Relaxed point defects in SrSmAlO4 (Cmcm)

Each is one defect in a periodic cell, named by the atoms that it adds and removes. Nearby atoms may have rearranged, and its site needn't be the most stable one. Unless it was free, the lattice is the bulk crystal's, which may come from another functional.

One O vacancy (Al12O47Sm12Sr12, charge +2), relaxed in r2SCAN:
83
Lattice="0 0 -10.4806 7.855 6.1892 -5.2403 7.855 -6.1892 -5.2403" pbc="T T T"
O 11.777 3.054 -18.329
O 10.515 -0.966 -17.101
O 13.232 1.165 -17.068
Al 10.454 -3.121 -17.03
Sr 13.104 -1.278 -17.034
Sm 10.457 1.391 -17.012
O 9.14 -2.893 -15.668
O 11.772 3.037 -15.723
O 9.155 3.117 -15.701
O 7.853 -5.154 -14.416
Al 7.854 -3.31 -14.413
Sm 10.669 -1.436 -14.399
O 13.061 -1.17 -14.407
O 10.398 0.88 -14.421
Sr 13.094 1.285 -14.413
Sr 7.851 1.353 -14.411
Al 10.481 3.172 -14.411
Sm 7.854 4.792 -14.406
O 6.569 -2.903 -13.151
O 9.135 -2.918 -13.143
O 3.936 3.032 -13.097
O 11.771 3.035 -13.1
O 6.551 3.112 -13.117
O 9.157 3.109 -13.118
Al 5.253 -3.124 -11.791
Al 10.455 -3.127 -11.788
Sr 2.603 -1.279 -11.783
Sr 13.105 -1.28 -11.782
O 10.513 -0.969 -11.755
O 7.851 1.13 -11.842
O 2.474 1.167 -11.75
O 13.221 1.164 -11.756
Sm 5.252 1.393 -11.8
Sm 10.462 1.393 -11.801
Al 7.854 3.055 -11.797
O 7.855 5.201 -11.788
Sm 7.854 -4.834 -11.682
Sr 7.855 -1.273 -11.694
O 5.192 -0.967 -11.739
O 6.55 -3.071 -10.473
O 9.16 -3.07 -10.469
O 3.93 3.061 -10.491
O 6.55 3.08 -10.488
O 9.158 3.078 -10.489
O 11.777 3.06 -10.493
O 7.853 -5.267 -9.173
Al 7.854 -2.976 -9.171
Sm 5.201 -1.37 -9.173
Sm 10.508 -1.371 -9.166
O 2.663 -1.134 -9.168
O 7.854 -1.106 -9.17
O 13.046 -1.135 -9.167
O 5.243 1.001 -9.178
O 10.462 1 -9.182
Sr 2.634 1.279 -9.17
Sr 7.853 1.285 -9.171
Sr 13.071 1.278 -9.172
Al 5.254 3.064 -9.169
Al 10.453 3.063 -9.17
Sm 7.856 4.749 -9.167
O 6.548 -3.074 -7.872
O 9.156 -3.073 -7.867
O 3.932 3.054 -7.846
O 6.549 3.072 -7.85
O 9.16 3.072 -7.85
Sm 7.853 -4.836 -6.661
Al 5.252 -3.125 -6.553
Sr 2.603 -1.28 -6.555
Sr 7.852 -1.273 -6.646
O 5.194 -0.968 -6.606
O 2.487 1.162 -6.58
O 7.853 5.201 -6.576
O 7.858 1.13 -6.494
Sm 5.249 1.391 -6.531
Al 7.854 3.055 -6.542
O 6.57 -2.91 -5.196
O 3.935 3.039 -5.24
O 6.552 3.115 -5.221
Sm 5.04 -1.438 -3.931
O 2.648 -1.171 -3.927
O 5.306 0.88 -3.937
Sr 2.61 1.285 -3.93
Al 5.226 3.171 -3.929

One O vacancy (Al12O47Sm12Sr12, charge +1, atomic moments summing to 0.3 μB), relaxed in r2SCAN:
83
Lattice="0 0 -10.4806 7.855 6.1892 -5.2403 7.855 -6.1892 -5.2403" pbc="T T T"
O 11.783 3.057 -18.331
O 10.493 -0.955 -17.073
Al 10.457 -3.145 -17.03
Sr 13.089 -1.281 -17.027
O 13.19 1.148 -17.04
Sm 10.453 1.399 -17.011
O 9.149 -2.998 -15.692
O 9.157 3.121 -15.709
O 11.783 3.066 -15.724
O 7.853 -5.172 -14.419
Al 7.854 -3.276 -14.412
Sm 10.579 -1.416 -14.402
O 13.046 -1.158 -14.405
O 10.454 0.955 -14.426
Sr 7.854 1.327 -14.411
Sr 13.094 1.283 -14.412
Al 10.483 3.152 -14.41
Sm 7.853 4.789 -14.404
O 6.561 -3.009 -13.127
O 9.144 -3.016 -13.123
O 3.927 3.057 -13.094
O 6.548 3.111 -13.109
O 9.161 3.109 -13.109
O 11.781 3.06 -13.096
Al 5.25 -3.145 -11.79
Al 10.457 -3.146 -11.789
Sr 2.619 -1.28 -11.787
Sr 7.854 -1.275 -11.761
Sr 13.089 -1.281 -11.787
O 5.216 -0.956 -11.781
O 10.491 -0.957 -11.791
O 2.514 1.148 -11.776
O 7.85 1.148 -11.811
O 13.183 1.148 -11.778
Sm 5.253 1.401 -11.796
Sm 10.458 1.401 -11.795
Al 7.854 3.063 -11.79
O 7.855 5.204 -11.801
Sm 7.852 -4.822 -11.706
O 6.551 -3.07 -10.474
O 9.158 -3.071 -10.472
O 3.922 3.066 -10.488
O 6.546 3.1 -10.481
O 9.163 3.099 -10.482
O 11.786 3.067 -10.489
O 7.853 -5.269 -9.175
Al 7.854 -2.968 -9.171
Sm 5.214 -1.378 -9.171
Sm 10.494 -1.378 -9.165
O 2.66 -1.139 -9.165
O 7.854 -1.104 -9.167
O 13.048 -1.139 -9.165
O 5.24 0.992 -9.183
O 10.467 0.992 -9.187
Sr 2.632 1.274 -9.172
Sr 7.854 1.288 -9.172
Sr 13.074 1.274 -9.172
Al 5.237 3.099 -9.17
Al 10.471 3.099 -9.17
Sm 7.854 4.761 -9.165
O 6.551 -3.077 -7.868
O 9.155 -3.077 -7.866
O 3.924 3.058 -7.85
O 6.543 3.089 -7.856
O 9.164 3.091 -7.857
Sm 7.853 -4.823 -6.631
Al 5.25 -3.144 -6.551
Sr 7.854 -1.275 -6.576
O 5.217 -0.956 -6.582
O 2.524 1.147 -6.558
O 7.853 5.204 -6.575
Sr 2.62 -1.281 -6.547
O 7.858 1.148 -6.522
Sm 5.25 1.399 -6.53
Al 7.853 3.063 -6.548
O 6.561 -3.005 -5.215
O 3.924 3.068 -5.243
O 6.549 3.118 -5.229
Sm 5.129 -1.416 -3.928
O 2.663 -1.158 -3.925
O 5.253 0.955 -3.942
Sr 2.612 1.283 -3.931
Al 5.224 3.152 -3.929

One Sr vacancy (Al12O48Sm12Sr11, charge -2), relaxed in r2SCAN:
83
Lattice="0 0 -10.4806 7.855 6.1892 -5.2403 7.855 -6.1892 -5.2403" pbc="T T T"
Al 10.476 -3.178 -17.025
Sr 13.085 -1.281 -17.024
O 10.46 -0.939 -16.979
O 13.122 1.128 -17.027
Sm 10.402 1.403 -16.976
O 9.186 3.143 -15.752
O 9.166 -3.121 -15.727
O 7.856 -5.253 -14.416
Al 7.858 -3.072 -14.416
Sm 10.385 -1.323 -14.415
O 7.856 -1.196 -14.415
O 13.102 -1.134 -14.417
O 10.572 1.02 -14.415
Sr 13.112 1.285 -14.418
Al 10.461 3.098 -14.417
Sm 7.863 4.681 -14.415
O 6.549 -3.124 -13.105
O 9.166 -3.12 -13.106
O 6.53 3.148 -13.083
O 9.186 3.144 -13.082
O 5.258 -0.935 -11.859
O 10.46 -0.936 -11.865
Sm 5.318 1.404 -11.86
Sm 10.397 1.403 -11.861
Sm 7.862 -4.805 -11.794
Al 5.239 -3.18 -11.807
Al 10.476 -3.179 -11.807
Sr 2.63 -1.28 -11.806
Sr 13.086 -1.28 -11.806
Sr 7.858 -1.244 -11.847
O 2.587 1.129 -11.809
O 13.13 1.128 -11.808
Al 7.857 3.002 -11.82
O 7.856 5.251 -11.76
O 7.859 1.147 -11.711
O 3.945 -3.085 -10.494
O 6.548 -3.069 -10.491
O 9.171 -3.058 -10.489
O 11.773 -3.093 -10.496
O 3.928 3.081 -10.488
O 6.546 3.104 -10.483
O 9.168 3.105 -10.483
O 11.786 3.081 -10.489
O 7.858 -5.207 -9.176
Al 7.858 -2.995 -9.177
Sm 5.225 -1.395 -9.175
Sm 10.502 -1.396 -9.174
O 2.675 -1.148 -9.176
O 7.844 -1.122 -9.175
O 13.023 -1.148 -9.177
O 5.241 0.948 -9.165
O 10.472 0.948 -9.17
Sr 2.633 1.269 -9.178
Sr 7.857 1.287 -9.178
Sr 13.079 1.27 -9.179
Al 5.226 3.155 -9.176
Al 10.49 3.153 -9.177
Sm 7.86 4.784 -9.173
O 3.945 -3.086 -7.86
O 6.548 -3.068 -7.862
O 9.169 -3.063 -7.863
O 11.772 -3.09 -7.858
O 3.928 3.081 -7.864
O 6.547 3.107 -7.869
O 9.17 3.102 -7.867
O 11.788 3.085 -7.865
Sm 7.859 -4.804 -6.561
O 7.851 1.146 -6.642
O 7.86 5.254 -6.606
Al 5.239 -3.178 -6.545
Sr 2.629 -1.281 -6.544
Sr 7.858 -1.245 -6.502
O 5.256 -0.939 -6.495
O 2.575 1.129 -6.545
Sm 5.324 1.402 -6.498
Al 7.859 3.001 -6.531
O 6.532 3.149 -5.269
O 6.549 -3.122 -5.246
Sm 5.335 -1.325 -3.935
O 2.609 -1.134 -3.936
O 5.148 1.02 -3.93
Sr 2.602 1.285 -3.938
Al 5.256 3.097 -3.937

One Sm vacancy (Al12O48Sm11Sr12, charge -3), relaxed in r2SCAN:
83
Lattice="0 0 -10.4806 7.855 6.1892 -5.2403 7.855 -6.1892 -5.2403" pbc="T T T"
O 11.787 3.055 -18.331
Sr 13.124 -1.288 -17.062
O 10.5 -0.966 -17.076
O 13.195 1.119 -17.053
Al 10.469 -3.164 -17.04
Sm 10.435 1.412 -17.015
O 9.235 3.056 -15.763
O 9.187 -3.018 -15.732
O 11.797 3.015 -15.726
O 7.86 -4.955 -14.418
Al 7.859 -3.048 -14.413
Sm 10.478 -1.411 -14.412
O 13.05 -1.162 -14.412
O 7.855 -1.105 -14.409
O 10.473 0.871 -14.407
Sr 13.091 1.265 -14.415
Sr 7.86 1.39 -14.414
Al 10.449 3.25 -14.413
O 6.533 -3.025 -13.091
O 9.186 -3.023 -13.092
O 11.797 3.015 -13.101
O 6.484 3.055 -13.063
O 9.236 3.055 -13.063
Sm 7.86 -4.847 -11.836
Al 5.249 -3.165 -11.784
Al 10.469 -3.163 -11.785
Sr 2.598 -1.287 -11.76
Sr 7.861 -1.279 -11.791
Sr 13.124 -1.287 -11.76
O 5.221 -0.967 -11.761
O 10.5 -0.967 -11.761
O 2.521 1.12 -11.772
O 7.858 1.147 -11.793
O 13.193 1.119 -11.772
Sm 5.284 1.411 -11.81
Sm 10.435 1.412 -11.81
Al 7.86 3.151 -11.842
O 7.86 5.208 -11.564
O 6.554 -3.094 -10.482
O 9.164 -3.094 -10.482
O 3.932 3.054 -10.495
O 6.547 3.085 -10.479
O 9.172 3.085 -10.479
O 11.787 3.056 -10.495
O 7.86 -5.184 -9.177
Al 7.859 -3.076 -9.172
Sm 5.249 -1.375 -9.172
Sm 10.469 -1.377 -9.172
O 2.93 -1.123 -9.173
O 7.858 -1.133 -9.17
O 12.788 -1.124 -9.172
O 5.267 0.996 -9.17
O 10.45 0.995 -9.169
Sr 2.568 1.246 -9.175
Sr 13.15 1.246 -9.174
Sr 7.86 1.303 -9.175
Al 5.238 3.111 -9.173
Al 10.482 3.113 -9.173
Sm 7.859 4.799 -9.175
O 6.555 -3.099 -7.861
O 9.163 -3.097 -7.861
O 3.931 3.054 -7.85
O 6.547 3.085 -7.866
O 9.172 3.085 -7.866
O 7.86 5.209 -6.787
Al 5.249 -3.165 -6.559
Sr 2.598 -1.287 -6.583
O 5.221 -0.965 -6.596
O 2.522 1.12 -6.573
O 7.86 1.148 -6.554
Sm 7.859 -4.848 -6.498
Sr 7.86 -1.279 -6.548
Sm 5.283 1.411 -6.535
Al 7.86 3.149 -6.504
O 6.531 -3.02 -5.252
O 6.484 3.055 -5.283
O 3.922 3.015 -5.245
Sm 5.241 -1.411 -3.931
O 2.666 -1.161 -3.931
O 5.244 0.871 -3.928
Sr 2.627 1.267 -3.934
Al 5.271 3.249 -3.933
O 3.922 3.015 -2.619

One Al vacancy (Al11O48Sm12Sr12, charge -3), loosely relaxed in r2SCAN:
83
Lattice="0 0 -10.4806 7.855 6.1892 -5.2403 7.855 -6.1892 -5.2403" pbc="T T T"
Al 10.524 -3.155 -17.061
O 10.455 -0.954 -17.144
Sm 10.463 1.373 -17.057
Sr 13.095 -1.267 -17.026
O 12.939 1.128 -17.04
O 9.249 -3.102 -15.811
O 11.817 -3.031 -15.721
O 9.167 3.097 -15.734
O 11.763 3.108 -15.708
O 7.854 -5.434 -14.409
Sm 10.123 -1.514 -14.411
O 13.283 -1.104 -14.409
O 7.855 -0.934 -14.408
O 10.451 0.976 -14.405
Sr 13.07 1.259 -14.413
Sr 7.854 1.359 -14.413
Al 10.467 3.141 -14.411
Sm 7.855 4.752 -14.41
O 11.817 -3.031 -13.099
O 6.543 3.096 -13.087
O 9.168 3.097 -13.088
O 11.763 3.108 -13.113
O 6.462 -3.104 -13.01
O 9.248 -3.102 -13.01
Sm 7.855 -4.672 -12.031
Al 5.187 -3.156 -11.759
Al 10.523 -3.154 -11.759
Sr 2.618 -1.267 -11.79
Sr 7.856 -1.335 -11.804
Sr 13.095 -1.266 -11.789
O 2.772 1.129 -11.782
O 7.857 1.125 -11.787
O 12.939 1.128 -11.782
Sm 5.246 1.373 -11.764
Sm 10.464 1.373 -11.763
Al 7.855 3.047 -11.774
O 7.857 5.217 -11.796
O 5.257 -0.953 -11.682
O 10.454 -0.953 -11.682
O 6.529 -3.148 -10.47
O 9.181 -3.148 -10.469
O 6.55 3.066 -10.481
O 9.161 3.067 -10.481
O 7.854 -5.184 -9.177
Al 7.855 -3.19 -9.171
Sm 5.27 -1.398 -9.173
Sm 10.438 -1.397 -9.171
O 7.854 -1.181 -9.168
O 2.597 -1.133 -9.169
O 13.114 -1.134 -9.169
O 5.229 0.946 -9.165
O 10.479 0.945 -9.165
Sr 2.595 1.32 -9.171
Sr 7.854 1.277 -9.173
Sr 13.113 1.318 -9.171
Al 5.248 3.232 -9.17
Al 10.462 3.231 -9.17
Sm 7.854 4.886 -9.17
O 6.53 -3.151 -7.87
O 9.18 -3.151 -7.87
O 6.55 3.067 -7.859
O 9.16 3.067 -7.859
O 5.257 -0.954 -6.665
Al 5.186 -3.156 -6.58
O 2.771 1.129 -6.559
O 7.856 1.125 -6.557
Sm 5.247 1.374 -6.576
Al 7.855 3.046 -6.565
O 7.857 5.219 -6.552
Sr 2.618 -1.267 -6.546
Sr 7.856 -1.334 -6.532
Sm 7.856 -4.671 -6.303
O 6.461 -3.103 -5.331
O 6.543 3.096 -5.253
O 3.893 -3.032 -5.239
O 3.948 3.109 -5.227
Sm 5.588 -1.515 -3.931
O 2.427 -1.105 -3.928
O 5.257 0.976 -3.924
Sr 2.638 1.259 -3.932
Al 5.244 3.141 -3.93
O 3.893 -3.032 -2.619
O 3.947 3.109 -2.633

One Al vacancy (Al11O48Sm12Sr12, charge -2, atomic moments summing to 0.9 μB), relaxed in r2SCAN:
83
Lattice="0 0 -10.4806 7.855 6.1892 -5.2403 7.855 -6.1892 -5.2403" pbc="T T T"
Al 10.524 -3.152 -17.062
O 10.451 -0.959 -17.134
Sm 10.466 1.367 -17.055
Sr 13.094 -1.262 -17.027
O 12.952 1.131 -17.042
O 9.245 -3.1 -15.812
O 11.811 -3.032 -15.717
O 9.17 3.095 -15.735
O 11.765 3.105 -15.708
O 7.855 -5.438 -14.41
Sm 10.124 -1.484 -14.41
O 13.279 -1.107 -14.409
O 7.855 -0.934 -14.409
O 10.449 0.972 -14.405
Sr 13.066 1.25 -14.412
Sr 7.854 1.361 -14.412
Al 10.467 3.144 -14.411
Sm 7.855 4.747 -14.411
O 11.811 -3.032 -13.103
O 6.54 3.095 -13.086
O 9.17 3.096 -13.086
O 6.466 -3.102 -13.008
O 9.244 -3.101 -13.009
Sm 7.856 -4.707 -12.032
Al 5.187 -3.154 -11.758
Al 10.524 -3.152 -11.758
Sr 2.618 -1.262 -11.79
Sr 7.855 -1.321 -11.799
Sr 13.094 -1.262 -11.789
O 2.76 1.133 -11.779
O 7.856 1.127 -11.787
O 12.951 1.132 -11.779
Sm 5.245 1.367 -11.768
Sm 10.465 1.367 -11.767
Al 7.855 3.045 -11.777
O 7.856 5.217 -11.799
O 5.259 -0.958 -11.692
O 10.452 -0.959 -11.692
O 6.531 -3.146 -10.471
O 9.179 -3.146 -10.471
O 6.547 3.066 -10.481
O 9.163 3.066 -10.481
O 7.855 -5.177 -9.176
Al 7.855 -3.187 -9.171
Sm 5.265 -1.382 -9.172
Sm 10.443 -1.382 -9.171
O 7.855 -1.183 -9.169
O 2.602 -1.135 -9.17
O 13.109 -1.135 -9.169
O 5.226 0.947 -9.164
O 10.482 0.947 -9.165
Sr 2.599 1.308 -9.171
Sr 7.854 1.27 -9.173
Sr 13.11 1.307 -9.171
Al 5.248 3.232 -9.17
Al 10.462 3.232 -9.17
Sm 7.854 4.895 -9.168
O 3.911 -3.083 -7.873
O 6.532 -3.148 -7.869
O 9.178 -3.148 -7.869
O 6.547 3.066 -7.859
O 9.163 3.066 -7.858
O 5.259 -0.959 -6.654
Al 5.186 -3.154 -6.582
O 2.759 1.132 -6.561
O 7.856 1.126 -6.556
Sm 5.245 1.368 -6.573
Al 7.855 3.044 -6.563
O 7.856 5.219 -6.552
Sr 2.617 -1.262 -6.546
Sr 7.855 -1.32 -6.538
Sm 7.855 -4.705 -6.304
O 6.466 -3.1 -5.332
O 6.541 3.095 -5.254
O 3.899 -3.033 -5.237
O 3.945 3.106 -5.227
Sm 5.587 -1.486 -3.93
O 2.431 -1.108 -3.929
O 5.259 0.971 -3.923
Sr 2.643 1.25 -3.931
Al 5.243 3.145 -3.93
O 3.899 -3.032 -2.623
O 3.944 3.107 -2.634

One interstitial O atom (Al12O49Sm12Sr12, charge -2), relaxed in r2SCAN:
85
Lattice="0 0 -10.4806 7.855 6.1892 -5.2403 7.855 -6.1892 -5.2403" pbc="T T T"
O 11.773 3.065 -18.325
O 13.399 1.2 -17.19
Al 10.444 -3.075 -17.077
Sm 10.463 1.265 -17.104
Sr 13.058 -1.221 -17.01
O 9.164 -3.081 -15.736
O 11.785 -2.988 -15.725
O 11.509 0.015 -15.721
O 11.785 3.014 -15.718
O 9.164 3.11 -15.705
O 7.849 -5.234 -14.45
Al 7.879 -2.952 -14.419
O 7.997 -1.08 -14.432
Sr 13.058 1.248 -14.43
Sr 7.837 1.317 -14.366
Al 10.446 3.099 -14.364
Sm 7.818 4.801 -14.446
Sm 10.469 -1.237 -14.342
O 13.398 -1.175 -14.249
O 10.264 1.176 -13.94
O 6.526 -2.917 -13.165
O 9.124 -3.15 -13.077
O 11.77 -3.039 -13.117
O 6.511 3.077 -13.071
O 9.089 3.312 -13.093
Sm 7.82 -4.8 -11.782
Al 5.252 -3.147 -11.815
Al 10.469 -3.135 -11.809
Sr 2.617 -1.304 -11.765
Sr 7.851 -1.256 -11.789
Sr 13.12 -1.281 -11.77
O 10.472 -0.973 -11.8
O 2.714 1.146 -11.757
O 7.929 1.178 -11.773
O 13.159 1.159 -11.783
Al 7.836 3.103 -11.775
O 5.206 -0.939 -11.749
Sm 5.16 1.432 -11.746
Sm 10.42 1.423 -11.738
O 7.826 5.232 -11.701
O 9.173 -3.114 -10.492
O 11.796 -3.075 -10.494
O 6.546 -3.038 -10.502
O 6.545 3.067 -10.461
O 9.172 3.145 -10.469
O 7.828 -5.209 -9.265
Al 7.836 -3.074 -9.187
Sm 5.162 -1.405 -9.212
Sm 10.424 -1.397 -9.222
O 7.929 -1.151 -9.187
O 2.719 -1.121 -9.202
O 13.156 -1.133 -9.175
O 5.203 0.97 -9.213
O 10.469 0.999 -9.166
Sr 2.613 1.329 -9.196
Sr 7.847 1.285 -9.175
Sr 13.119 1.307 -9.19
Al 10.472 3.164 -9.153
Sm 7.819 4.827 -9.176
Al 5.251 3.17 -9.147
O 9.087 -3.286 -7.867
O 6.514 -3.051 -7.888
O 9.124 3.177 -7.887
O 3.92 -3.035 -7.824
O 6.527 2.946 -7.798
O 10.267 -1.151 -7.021
Al 5.234 -3.129 -6.561
Sr 7.839 -1.288 -6.593
O 2.729 1.149 -6.563
Sm 7.818 -4.775 -6.512
Sr 2.619 -1.259 -6.548
O 5.236 -0.94 -6.512
O 7.993 1.11 -6.529
Sm 5.183 1.399 -6.522
Al 7.88 2.986 -6.542
O 7.849 5.256 -6.517
O 6.56 -3.042 -5.252
O 3.942 -3.087 -5.228
O 6.56 3.071 -5.229
Sm 5.183 -1.372 -3.959
O 5.235 0.968 -3.973
O 2.734 -1.12 -3.916
Sr 2.616 1.287 -3.93
Al 5.234 3.152 -3.92
O 3.92 3.059 -2.655

One interstitial O atom (Al12O49Sm12Sr12, charge -1, atomic moments summing to 0.9 μB), loosely relaxed in r2SCAN:
85
Lattice="0 0 -10.4806 7.855 6.1892 -5.2403 7.855 -6.1892 -5.2403" pbc="T T T"
Sm 10.396 1.373 -17.214
Al 10.468 -3.099 -17.054
O 13.345 1.181 -17.145
Sr 13.044 -1.227 -17.007
O 9.172 -3.074 -15.723
O 11.773 -2.984 -15.704
O 11.251 0.014 -15.721
O 11.773 3.011 -15.738
O 9.172 3.102 -15.719
O 7.843 -5.209 -14.447
Al 7.864 -3.01 -14.411
O 7.982 -1.108 -14.393
Sr 7.869 1.31 -14.386
Sr 13.044 1.254 -14.435
Al 10.468 3.126 -14.387
Sm 7.819 4.805 -14.432
O 13.345 -1.155 -14.295
Sm 10.399 -1.348 -14.229
O 10.384 1.124 -13.978
O 9.128 -3.171 -13.061
O 6.526 -2.967 -13.144
O 11.768 -3.049 -13.097
O 6.534 3.086 -13.083
O 9.123 3.248 -13.105
Sm 7.796 -4.804 -11.776
Al 10.472 -3.187 -11.778
Al 5.241 -3.146 -11.81
Sr 2.622 -1.28 -11.77
Sr 7.835 -1.267 -11.77
Sr 13.109 -1.276 -11.769
O 10.456 -0.971 -11.775
O 5.211 -0.947 -11.756
O 2.708 1.153 -11.751
O 7.938 1.174 -11.781
O 13.161 1.161 -11.79
Sm 5.184 1.426 -11.754
Al 7.844 3.098 -11.786
Sm 10.429 1.431 -11.731
O 7.829 5.233 -11.743
O 9.165 -3.137 -10.483
O 11.792 -3.077 -10.476
O 6.536 -3.046 -10.485
O 6.536 3.075 -10.476
O 9.166 3.165 -10.478
O 7.828 -5.207 -9.221
Al 7.844 -3.07 -9.175
Sm 5.184 -1.397 -9.206
Sm 10.431 -1.403 -9.231
O 2.71 -1.125 -9.209
O 7.938 -1.146 -9.18
O 13.16 -1.134 -9.17
O 5.21 0.975 -9.208
O 10.454 0.998 -9.187
Sr 2.621 1.307 -9.19
Sr 7.833 1.293 -9.192
Sr 13.107 1.303 -9.191
Al 5.241 3.173 -9.151
Al 10.472 3.214 -9.183
Sm 7.796 4.829 -9.183
O 9.123 -3.222 -7.857
O 6.534 -3.059 -7.878
O 11.768 3.075 -7.863
O 9.129 3.196 -7.9
O 3.945 -3.021 -7.847
O 6.526 2.992 -7.817
O 10.384 -1.097 -6.984
Al 5.244 -3.123 -6.562
Sr 2.626 -1.257 -6.563
Sr 7.87 -1.283 -6.575
O 2.748 1.133 -6.55
O 7.981 1.135 -6.567
Sm 7.82 -4.777 -6.528
O 5.261 -0.943 -6.517
Sm 5.208 1.394 -6.519
Al 7.864 3.038 -6.549
O 7.845 5.235 -6.517
O 3.937 -3.085 -5.245
O 6.56 -3.047 -5.248
O 6.56 3.075 -5.233
Sm 5.208 -1.368 -3.959
O 5.261 0.97 -3.968
O 2.749 -1.106 -3.929
Sr 2.624 1.284 -3.918
Al 5.244 3.149 -3.918
O 3.945 3.047 -2.634

One interstitial Sr atom (Al12O48Sm12Sr13, charge +2), loosely relaxed in r2SCAN:
85
Lattice="0 0 -10.4806 7.855 6.1892 -5.2403 7.855 -6.1892 -5.2403" pbc="T T T"
Sr 13.36 -1.404 -17.315
O 10.355 -0.824 -17.347
O 13.334 1.055 -17.086
Al 10.496 -3.088 -17
O 11.706 2.676 -15.766
O 9.149 3.11 -15.771
O 9.149 -3.082 -15.671
O 11.705 -2.648 -15.676
Sr 11.754 0.015 -15.721
O 7.839 -5.182 -14.472
Sm 7.86 4.787 -14.51
Al 7.778 -3.126 -14.368
O 13.335 -1.023 -14.361
Sr 7.856 1.279 -14.442
Al 10.496 3.119 -14.442
O 7.849 -1.17 -14.316
O 10.358 0.855 -14.092
Sr 13.362 1.435 -14.128
Sm 10.141 -1.521 -14.039
O 6.629 3.069 -13.192
O 9.196 3.148 -13.151
O 6.494 -3.084 -13.061
O 11.739 -3.045 -13.097
O 3.981 3.115 -13.071
O 9.083 -3.195 -13
Al 5.207 -3.252 -11.763
Sr 13.068 -1.258 -11.767
Sr 2.627 -1.241 -11.802
O 7.897 1.139 -11.817
Sm 5.219 1.354 -11.821
Sm 10.443 1.403 -11.779
Al 7.895 3.02 -11.844
O 7.906 5.227 -11.788
Sm 7.843 -4.815 -11.704
Al 10.47 -3.22 -11.706
Sr 7.769 -1.295 -11.706
O 5.174 -0.991 -11.716
O 10.422 -1.009 -11.718
O 2.78 1.208 -11.689
O 13.163 1.183 -11.729
O 6.488 3.087 -10.564
O 9.155 3.14 -10.526
O 6.496 -3.07 -10.402
O 9.157 -3.111 -10.434
O 2.775 -1.176 -9.279
Sr 7.77 1.322 -9.256
Al 10.469 3.251 -9.257
Sm 7.84 4.841 -9.258
O 7.91 -5.203 -9.165
Sm 10.446 -1.374 -9.182
Sm 5.221 -1.331 -9.155
O 13.159 -1.153 -9.237
O 5.178 1.016 -9.208
O 10.419 1.039 -9.238
Sr 2.625 1.272 -9.162
Sr 13.064 1.286 -9.193
Al 5.207 3.284 -9.2
Al 7.895 -2.991 -9.118
O 7.896 -1.111 -9.148
O 9.086 3.23 -7.959
O 3.983 -3.08 -7.893
O 6.498 3.123 -7.903
O 11.739 3.078 -7.865
O 9.196 -3.119 -7.812
O 6.625 -3.034 -7.773
Sm 10.141 1.551 -6.922
O 7.849 1.2 -6.653
Sr 2.636 -1.264 -6.595
O 5.255 -0.946 -6.601
Sm 5.222 1.415 -6.621
Al 7.778 3.156 -6.592
Sm 7.86 -4.754 -6.454
Al 5.245 -3.054 -6.514
Sr 7.856 -1.25 -6.522
O 2.684 1.124 -6.543
O 7.841 5.213 -6.48
O 3.924 -3.043 -5.264
O 6.513 3.055 -5.293
O 6.515 -3.034 -5.189
O 3.927 3.062 -5.219
Al 5.246 3.087 -3.968
Sm 5.221 -1.386 -3.879
O 2.69 -1.094 -3.944
Sr 2.636 1.294 -3.89
O 5.255 0.974 -3.841

One interstitial Sm atom (Al12O48Sm13Sr12, charge +3), loosely relaxed in r2SCAN:
85
Lattice="0 0 -10.4806 7.855 6.1892 -5.2403 7.855 -6.1892 -5.2403" pbc="T T T"
Sr 13.083 -1.249 -17.076
O 10.438 -0.965 -17.137
Sm 10.406 1.439 -17.149
Al 10.511 -3.009 -17.009
O 12.95 1.192 -17.011
O 9.103 3.077 -15.788
O 11.678 3.138 -15.803
O 11.793 -3.012 -15.691
O 9.206 -2.941 -15.634
Sm 12.785 1.484 -14.713
O 12.823 -0.92 -14.497
O 10.484 1.01 -14.483
Sr 7.798 1.303 -14.476
Al 10.387 3.221 -14.481
O 7.877 -5.138 -14.353
Sm 10.46 -1.346 -14.353
O 7.726 -1.084 -14.406
Sm 7.839 4.828 -14.411
Al 7.82 -2.925 -14.336
O 9.151 3.06 -13.164
O 6.514 -3.06 -13.079
O 9.14 -3.029 -13.076
Sr 14.436 0.002 -13.081
O 3.92 3.071 -13.068
O 6.513 3.068 -13.146
O 11.805 -3.053 -13.046
Al 7.824 2.971 -11.9
O 7.883 5.19 -11.899
Sm 7.886 -4.783 -11.833
Al 10.395 -3.135 -11.756
Al 5.187 -3.012 -11.847
Sr 7.798 -1.252 -11.759
Sr 2.585 -1.235 -11.835
O 10.377 -0.957 -11.8
O 7.748 1.131 -11.815
O 12.799 1.058 -11.786
Sm 10.447 1.379 -11.848
O 5.182 -0.959 -11.747
O 2.603 1.22 -11.698
Sm 5.21 1.432 -11.744
Sr 12.78 -1.384 -11.515
O 9.204 3.006 -10.601
O 9.079 -3.034 -10.452
O 6.55 3.168 -10.508
O 6.415 -3.1 -10.433
O 11.658 -3.104 -10.406
Sm 8.151 4.681 -9.581
O 7.897 -5.326 -9.524
Al 7.794 -3.067 -9.151
Sm 5.217 -1.27 -9.196
O 2.559 -1.103 -9.204
Sr 7.805 1.285 -9.202
Sr 13.08 1.296 -9.153
Al 10.511 3.078 -9.228
Al 5.238 3.3 -9.163
Sm 10.424 -1.393 -9.096
O 7.634 -1.177 -9.075
O 12.999 -1.137 -9.118
O 10.448 1.017 -9.147
O 5.254 1.066 -9.142
Sr 2.672 1.341 -9.103
O 3.971 -3.09 -7.991
O 6.561 -3.561 -7.86
O 9.139 3.124 -7.933
O 6.585 3.582 -7.929
O 9.126 -3.078 -7.823
Sr 2.673 -1.283 -6.654
O 5.257 -0.989 -6.658
O 7.66 1.225 -6.676
Al 5.234 -3.252 -6.591
O 2.541 1.161 -6.551
Al 7.796 3.122 -6.6
Sr 7.81 -1.224 -6.549
Sm 5.213 1.378 -6.529
Sm 8.169 -4.629 -6.174
O 7.961 5.366 -6.227
O 3.94 -3.087 -5.306
O 6.553 -3.111 -5.261
O 6.453 3.127 -5.293
Sm 5.212 -1.369 -4.014
O 2.597 -1.161 -4.045
O 5.178 0.981 -4.035
Sr 2.575 1.289 -3.922
Al 5.19 3.102 -3.913
O 3.919 -3.039 -2.682
